Relaxed structures: P63/mmc WSe2(0001) on I4/mmm SnF4(001)

5 cells of WSe2(0001) on 3 of SnF4(001), with [1-100] along [110]; the film is strained by +4.5% and +0.6% in the plane and −0.8% along its normal. The learned potential PET-MAD placed the film on the substrate, for up to three pairs of terminations. DFT then relaxed up to 6 Å on each side of the interface, with the rest of the substrate held and the rest of the film rigid, and the same atoms of each slab alone.

The strained slab of P63/mmc WSe2(0001) alone (40 Se and 20 W atoms), relaxed in r2SCAN+rVV10:
60
Lattice="4.0647 4.0647 0 -8.1294 4.0647 0 0 0 35.84" pbc="T T F"
Se -0.312 2.301 6.473
Se 2.939 3.114 6.473
Se -6.003 3.927 6.473
Se -2.751 4.74 6.473
Se 0.501 5.553 6.473
W 0.24 0.415 8.108
W -2.199 2.854 8.107
W 1.053 3.667 8.108
W -4.637 5.292 8.108
W -1.386 6.105 8.108
Se -0.312 2.301 9.741
Se 2.94 3.114 9.741
Se -6.002 3.928 9.741
Se -2.751 4.74 9.741
Se 0.501 5.554 9.741
Se -1.678 0.927 12.968
Se 1.574 1.74 12.968
Se -4.116 3.366 12.968
Se -0.865 4.179 12.968
Se -3.304 6.617 12.968
W 0.211 0.376 14.606
W -2.228 2.815 14.606
W 1.024 3.628 14.606
W -4.667 5.254 14.606
W -1.415 6.067 14.606
Se -1.679 0.927 16.245
Se 1.573 1.74 16.245
Se -4.118 3.366 16.245
Se -0.866 4.179 16.245
Se -3.305 6.618 16.245
Se 0.21 0.372 19.454
Se -2.229 2.81 19.454
Se 1.023 3.623 19.454
Se -4.668 5.249 19.454
Se -1.416 6.062 19.454
W -1.678 0.923 21.091
W 1.574 1.736 21.091
W -4.116 3.362 21.091
W -0.865 4.175 21.091
W -3.304 6.614 21.091
Se 0.211 0.371 22.728
Se -2.227 2.81 22.728
Se 1.024 3.623 22.728
Se -4.666 5.249 22.728
Se -1.414 6.062 22.728
Se -1.66 0.951 26.07
Se 1.591 1.764 26.07
Se -4.099 3.39 26.07
Se -0.847 4.203 26.07
Se -3.286 6.642 26.07
W 0.226 0.399 27.703
W -2.213 2.838 27.703
W 1.039 3.651 27.703
W -4.652 5.277 27.703
W -1.4 6.09 27.703
Se -1.66 0.951 29.338
Se 1.592 1.764 29.338
Se -4.099 3.39 29.338
Se -0.847 4.203 29.338
Se -3.286 6.641 29.338
